Relaxed surfaces of Zr6N5 (C2/m)

Miller indices refer to the conventional cell with roughly a = 5.6 Å, b = 9.7 Å, c = 5.6 Å, beta = 109.5°. A slab's termination, or an adsorbate's site, needn't be the most stable one. Unless it was free, the lattice is the bulk crystal's, which may come from another functional.

A (131) slab (25 N and 30 Zr atoms), relaxed in r2SCAN:
55
Lattice="7.2538 0 0 2.9033 8.7283 0 0 0 24.2987" pbc="T T F"
N 2.891 1.465 7.488
N 5.806 2.932 7.486
N 1.454 4.372 7.542
N 7.25 7.257 7.478
N 2.934 8.713 7.473
Zr 5.105 0.737 7.625
Zr 6.618 5.048 7.644
Zr 7.918 2.162 7.682
Zr 3.606 3.502 7.675
Zr 9.332 6.645 7.666
Zr 5.164 8.123 7.66
Zr 1.471 4.367 9.817
N 6.533 5.089 9.829
N 5.06 8 9.833
Zr 2.882 1.47 9.887
N 0.731 2.185 9.854
Zr 5.793 2.95 9.881
N 3.62 3.644 9.855
Zr 4.343 5.814 9.911
N 2.18 6.541 9.858
Zr 7.247 7.238 9.866
Zr 2.929 8.714 9.854
Zr 5.12 8.009 12.048
N 0 0 12.149
Zr 3.672 3.611 12.138
N 4.351 5.827 12.134
Zr 9.455 6.623 12.147
N 7.273 7.263 12.141
N 2.884 1.465 12.158
Zr 0.702 2.105 12.152
N 5.806 2.902 12.164
Zr 6.485 5.117 12.161
Zr 5.037 0.719 12.25
Zr 7.228 0.014 14.444
Zr 2.91 1.491 14.433
N 7.977 2.187 14.44
Zr 5.814 2.914 14.388
N 6.537 5.084 14.444
Zr 4.364 5.779 14.418
N 9.426 6.543 14.445
Zr 7.275 7.258 14.412
N 5.097 0.728 14.465
N 3.624 3.639 14.47
Zr 8.686 4.361 14.481
Zr 4.993 0.605 16.639
Zr 0.825 2.083 16.633
Zr 6.551 5.226 16.623
Zr 2.239 6.567 16.616
Zr 3.539 3.68 16.654
Zr 5.052 7.992 16.674
N 7.223 0.016 16.826
N 2.907 1.471 16.82
N 1.45 4.356 16.757
N 4.351 5.797 16.813
N 7.266 7.264 16.81

A (10-1) slab (25 N and 30 Zr atoms), relaxed in r2SCAN:
55
Lattice="6.4858 0 0 0 9.7393 0 0 0 24.3528" pbc="T T F"
N 1.614 1.623 7.5
N 4.874 1.629 7.523
N 4.869 4.87 7.536
N 1.614 8.116 7.5
N 4.874 8.11 7.523
Zr 3.222 0 7.638
Zr 0.024 0 7.703
Zr 3.296 3.155 7.688
Zr 6.432 3.184 7.665
Zr 3.296 6.584 7.688
Zr 6.432 6.556 7.665
Zr 4.862 4.87 9.816
N 0 0 9.852
Zr 1.621 1.665 9.882
Zr 4.886 1.671 9.91
N 0.005 3.238 9.856
N 3.249 3.262 9.883
Zr 1.633 4.87 9.948
N 0.005 6.501 9.856
N 3.249 6.477 9.883
Zr 1.621 8.074 9.882
Zr 4.886 8.068 9.91
Zr 6.483 0 12.069
N 1.626 1.62 12.176
N 4.869 1.607 12.176
Zr 0.032 3.198 12.182
Zr 3.221 3.198 12.171
N 1.626 4.87 12.176
Zr 0.032 6.542 12.182
Zr 3.221 6.542 12.171
N 1.626 8.12 12.176
N 4.869 8.132 12.176
Zr 3.255 0 12.284
Zr 4.852 1.671 14.443
Zr 1.619 4.87 14.405
Zr 4.852 8.068 14.443
N 3.252 0 14.501
Zr 1.631 1.665 14.471
N 3.247 3.238 14.496
N 0.004 3.262 14.469
Zr 4.877 4.87 14.536
N 0.004 6.477 14.469
N 3.247 6.501 14.496
Zr 1.631 8.074 14.471
Zr 3.229 0 16.65
Zr 0.031 0 16.715
Zr 3.307 3.184 16.688
Zr 6.442 3.155 16.665
Zr 3.307 6.556 16.688
Zr 6.442 6.584 16.665
N 4.864 1.629 16.829
N 4.869 4.87 16.817
N 4.864 8.11 16.829
N 1.638 1.623 16.853
N 1.638 8.116 16.853
